Relaxed structures from a DFT study of cyclo[CH(SiH3)CHCHCHCH] adsorbed on Si-terminated Mo3Si(110)

They can include metastable forms and reference structures, such as a clean host or a free molecule. Learned potentials proposed many of the starting structures, and made any amorphous part.

A slab (C5H8Mo48Si25), relaxed in rev-vdW-DF2 with the first 32 atoms held:
86
Lattice="11.9807 0 0 -3.9936 11.2955 0 0 0 25" pbc="T T F"
Si 5.99 0 6
Si 9.984 1.412 6
Si 1.997 2.824 6
Si 5.99 4.236 6
Si -1.997 5.648 6
Si 1.997 7.06 6
Si 5.99 8.472 6
Si -1.997 9.884 6
Mo 0.499 0.706 6.865
Mo 3.494 0.706 6.865
Mo -0.499 3.53 6.865
Mo 8.486 3.53 6.865
Mo 4.493 6.354 6.865
Mo 7.488 6.354 6.865
Mo 0.499 9.178 6.865
Mo 3.494 9.178 6.865
Mo 7.987 0.706 7.729
Mo 5.99 2.118 7.729
Mo 3.994 3.53 7.729
Mo 1.997 4.942 7.729
Mo 0 6.354 7.729
Mo -1.997 7.766 7.729
Mo 7.987 9.178 7.729
Mo 5.99 10.589 7.729
Mo 1.498 2.118 8.594
Mo 10.483 2.118 8.594
Mo 6.489 4.942 8.594
Mo 9.485 4.942 8.594
Mo 2.496 7.766 8.594
Mo 5.491 7.766 8.594
Mo -1.498 10.589 8.594
Mo 1.498 10.589 8.594
Si 3.989 1.394 9.438
Si -0.006 4.24 9.412
Si 4.011 5.653 9.433
Si 7.962 7.05 9.442
Si -0.002 8.477 9.425
Si 3.992 9.874 9.428
Si 7.985 11.294 9.444
Si 8.001 2.82 9.451
Mo 9.449 0.625 10.345
Mo 6.581 0.763 10.315
Mo 5.472 3.418 10.319
Mo 2.566 3.616 10.314
Mo 1.437 6.265 10.313
Mo -1.443 6.442 10.317
Mo -2.603 9.112 10.31
Mo 6.512 9.289 10.341
Mo 0.034 2.153 11.1
Mo 9.999 3.569 11.145
Mo 1.983 9.148 11.147
Mo -0.029 10.558 11.137
Mo 1.979 0.696 11.162
Mo 7.984 4.939 11.171
Mo 5.977 6.342 11.172
Mo 3.983 7.736 11.161
Mo 4.421 2.034 12.073
Mo 0.453 4.876 12.101
Mo 3.55 4.989 12.108
Mo 8.41 7.698 12.096
Mo -0.457 7.826 12.104
Mo 4.35 10.432 12.175
Mo 7.588 2.174 12.296
Mo 7.59 10.774 12.316
Si 5.944 0.054 12.625
Si 9.994 1.474 12.633
Si 2.028 2.88 12.687
Si 5.949 4.142 12.7
Si -1.961 5.725 12.691
Si 1.949 6.979 12.689
Si 6.043 8.553 12.694
Si -2.044 9.781 12.669
H 4.413 10.238 13.959
H 7.493 2.223 14.116
Si 7.97 0.569 14.335
C 10.844 0.924 14.409
C 7.754 11.034 14.548
H -0.614 1.884 14.556
H -3.169 11.255 14.726
C 9.63 0.671 15.329
H 6.913 0.288 15.365
C 7.095 10.127 15.497
H 7.518 9.164 15.785
C 5.934 10.643 15.959
H 9.519 1.502 16.051
H 5.244 10.14 16.638

A slab (C5H8Mo48Si25), relaxed in rev-vdW-DF2 with the first 32 atoms held:
86
Lattice="11.9807 0 0 -3.9936 11.2955 0 0 0 25" pbc="T T F"
Si 5.99 0 6
Si 9.984 1.412 6
Si 1.997 2.824 6
Si 5.99 4.236 6
Si -1.997 5.648 6
Si 1.997 7.06 6
Si 5.99 8.472 6
Si -1.997 9.884 6
Mo 0.499 0.706 6.865
Mo 3.494 0.706 6.865
Mo -0.499 3.53 6.865
Mo 8.486 3.53 6.865
Mo 4.493 6.354 6.865
Mo 7.488 6.354 6.865
Mo 0.499 9.178 6.865
Mo 3.494 9.178 6.865
Mo 7.987 0.706 7.729
Mo 5.99 2.118 7.729
Mo 3.994 3.53 7.729
Mo 1.997 4.942 7.729
Mo 0 6.354 7.729
Mo -1.997 7.766 7.729
Mo 7.987 9.178 7.729
Mo 5.99 10.589 7.729
Mo 1.498 2.118 8.594
Mo 10.483 2.118 8.594
Mo 6.489 4.942 8.594
Mo 9.485 4.942 8.594
Mo 2.496 7.766 8.594
Mo 5.491 7.766 8.594
Mo -1.498 10.589 8.594
Mo 1.498 10.589 8.594
Si 11.975 0.004 9.412
Si 3.994 1.415 9.444
Si 7.988 2.851 9.442
Si 4.002 5.652 9.427
Si 7.988 7.042 9.433
Si 0.015 8.481 9.438
Si 3.988 9.884 9.425
Si 0.009 4.224 9.451
Mo 9.42 0.625 10.317
Mo 6.516 0.828 10.31
Mo 5.394 3.471 10.341
Mo 2.562 3.59 10.344
Mo 1.474 6.248 10.315
Mo -1.398 6.409 10.319
Mo -2.553 9.083 10.314
Mo 6.554 9.264 10.314
Mo 1.975 0.661 11.1
Mo -0.031 2.091 11.145
Mo 4.017 7.789 11.147
Mo 2.017 9.215 11.137
Mo 9.986 3.533 11.172
Mo 7.995 4.958 11.172
Mo 6.015 6.373 11.161
Mo 0.004 10.609 11.162
Mo 7.527 2.212 12.095
Mo 8.461 7.697 12.108
Mo -0.443 7.861 12.073
Mo 4.451 10.53 12.104
Mo 7.535 10.655 12.101
Mo 3.596 5.129 12.175
Mo 4.354 1.96 12.315
Mo 0.481 4.828 12.297
Si 1.942 2.793 12.632
Si 1.931 7.085 12.625
Si 6.073 0.078 12.669
Si 9.923 1.352 12.692
Si 5.932 4.159 12.694
Si -1.921 5.717 12.7
Si 6.051 8.543 12.689
Si -2.039 9.835 12.687
H 3.799 5.134 13.959
H 0.403 4.898 14.117
Si 2.121 5.002 14.336
C 2.747 2.173 14.407
C 4.165 1.716 14.548
H 2.016 1.36 14.553
H 4.31 0.644 14.724
C 2.58 3.4 15.327
H 2.035 6.09 15.366
C 4.8 2.639 15.497
H 5.849 2.559 15.787
H 1.759 3.226 16.049
C 3.926 3.561 15.959
H 4.17 4.378 16.639

A slab (C5H8Mo48Si25), relaxed in rev-vdW-DF2 with the first 32 atoms held:
86
Lattice="11.9807 0 0 -3.9936 11.2955 0 0 0 25" pbc="T T F"
Si 5.99 0 6
Si 9.984 1.412 6
Si 1.997 2.824 6
Si 5.99 4.236 6
Si -1.997 5.648 6
Si 1.997 7.06 6
Si 5.99 8.472 6
Si -1.997 9.884 6
Mo 0.499 0.706 6.865
Mo 3.494 0.706 6.865
Mo -0.499 3.53 6.865
Mo 8.486 3.53 6.865
Mo 4.493 6.354 6.865
Mo 7.488 6.354 6.865
Mo 0.499 9.178 6.865
Mo 3.494 9.178 6.865
Mo 7.987 0.706 7.729
Mo 5.99 2.118 7.729
Mo 3.994 3.53 7.729
Mo 1.997 4.942 7.729
Mo 0 6.354 7.729
Mo -1.997 7.766 7.729
Mo 7.987 9.178 7.729
Mo 5.99 10.589 7.729
Mo 1.498 2.118 8.594
Mo 10.483 2.118 8.594
Mo 6.489 4.942 8.594
Mo 9.485 4.942 8.594
Mo 2.496 7.766 8.594
Mo 5.491 7.766 8.594
Mo -1.498 10.589 8.594
Mo 1.498 10.589 8.594
Si 0 0.018 9.433
Si 3.985 1.407 9.427
Si -0.001 4.208 9.442
Si 3.993 5.645 9.444
Si 7.994 7.055 9.412
Si 0.005 8.471 9.425
Si 3.978 9.874 9.438
Si 7.978 2.836 9.451
Mo 9.385 0.651 10.319
Mo 6.513 0.811 10.315
Mo 5.426 3.47 10.344
Mo 2.594 3.589 10.341
Mo 1.471 6.232 10.31
Mo -1.432 6.435 10.317
Mo -2.56 9.091 10.314
Mo 6.547 9.272 10.314
Mo 8.019 4.969 11.145
Mo 6.012 6.399 11.1
Mo 1.977 9.14 11.137
Mo -0.023 10.567 11.147
Mo 1.972 0.687 11.161
Mo -0.007 2.102 11.172
Mo 9.982 3.526 11.172
Mo 3.99 7.746 11.162
Mo 0.46 4.847 12.095
Mo 8.44 7.7 12.101
Mo -0.457 7.826 12.104
Mo 4.437 10.494 12.073
Mo 7.514 10.659 12.108
Mo 4.391 1.931 12.175
Mo 7.507 2.232 12.297
Mo 3.634 5.101 12.315
Si 6.046 4.267 12.632
Si 2.063 11.27 12.625
Si 9.908 1.342 12.7
Si 2.055 2.901 12.694
Si -1.936 5.707 12.691
Si 1.915 6.981 12.669
Si 6.033 8.521 12.687
Si -2.057 9.813 12.689
H 4.188 1.927 13.959
H 7.585 2.16 14.118
Si 5.866 2.059 14.336
C 5.241 4.889 14.406
C 3.824 5.347 14.548
H 5.973 5.701 14.551
H 3.679 6.419 14.723
C 5.408 3.662 15.327
H 5.951 0.971 15.366
C 3.189 4.424 15.498
H 2.14 4.504 15.787
C 4.062 3.502 15.959
H 6.229 3.834 16.048
H 3.818 2.684 16.639

A slab (C5H8Mo48Si25), relaxed in rev-vdW-DF2 with the first 32 atoms held:
86
Lattice="11.9807 0 0 -3.9936 11.2955 0 0 0 25" pbc="T T F"
Si 5.99 0 6
Si 9.984 1.412 6
Si 1.997 2.824 6
Si 5.99 4.236 6
Si -1.997 5.648 6
Si 1.997 7.06 6
Si 5.99 8.472 6
Si -1.997 9.884 6
Mo 0.499 0.706 6.865
Mo 3.494 0.706 6.865
Mo -0.499 3.53 6.865
Mo 8.486 3.53 6.865
Mo 4.493 6.354 6.865
Mo 7.488 6.354 6.865
Mo 0.499 9.178 6.865
Mo 3.494 9.178 6.865
Mo 7.987 0.706 7.729
Mo 5.99 2.118 7.729
Mo 3.994 3.53 7.729
Mo 1.997 4.942 7.729
Mo 0 6.354 7.729
Mo -1.997 7.766 7.729
Mo 7.987 9.178 7.729
Mo 5.99 10.589 7.729
Mo 1.498 2.118 8.594
Mo 10.483 2.118 8.594
Mo 6.489 4.942 8.594
Mo 9.485 4.942 8.594
Mo 2.496 7.766 8.594
Mo 5.491 7.766 8.594
Mo -1.498 10.589 8.594
Mo 1.498 10.589 8.594
Si 0.006 0.005 9.425
Si 3.988 1.406 9.446
Si 7.986 2.836 9.435
Si -0.001 4.222 9.437
Si 4 5.654 9.443
Si 7.98 7.055 9.424
Si 0.019 8.48 9.443
Si 3.975 9.874 9.44
Mo 9.416 0.616 10.313
Mo 6.512 0.808 10.32
Mo 5.406 3.471 10.319
Mo 2.582 3.592 10.313
Mo 1.473 6.253 10.322
Mo -1.432 6.443 10.313
Mo -2.553 9.091 10.319
Mo 6.547 9.264 10.32
Mo -0.024 2.093 11.139
Mo 9.98 3.529 11.148
Mo 8 4.96 11.131
Mo 1.992 0.686 11.161
Mo 5.995 6.369 11.157
Mo 4 7.775 11.169
Mo 1.997 9.178 11.174
Mo -0.005 10.583 11.172
Mo 7.543 2.215 12.064
Mo 0.433 4.852 12.069
Mo 8.442 7.7 12.101
Mo -0.444 7.816 12.12
Mo 4.437 10.537 12.117
Mo 7.532 10.654 12.101
Mo 4.407 2.053 12.257
Mo 3.6 5.026 12.269
Si 1.968 2.876 12.627
Si 6.034 0.084 12.699
Si 9.927 1.347 12.683
Si 6.029 4.218 12.677
Si -1.95 5.711 12.682
Si 1.956 6.98 12.697
Si 6.032 8.541 12.694
Si -2.039 9.809 12.695
H 3.364 5.157 14.048
H 4.498 1.987 14.098
Si 3.899 3.545 14.385
H 7.291 3.379 15.011
H 7.814 5.995 14.986
C 6.589 4.181 15.233
H 2.725 3.234 15.273
C 6.891 5.528 15.33
C 5.228 3.967 15.78
C 5.785 6.218 15.931
H 5.731 7.294 16.087
C 4.815 5.306 16.256
H 5.113 3.125 16.48
H 3.848 5.525 16.707
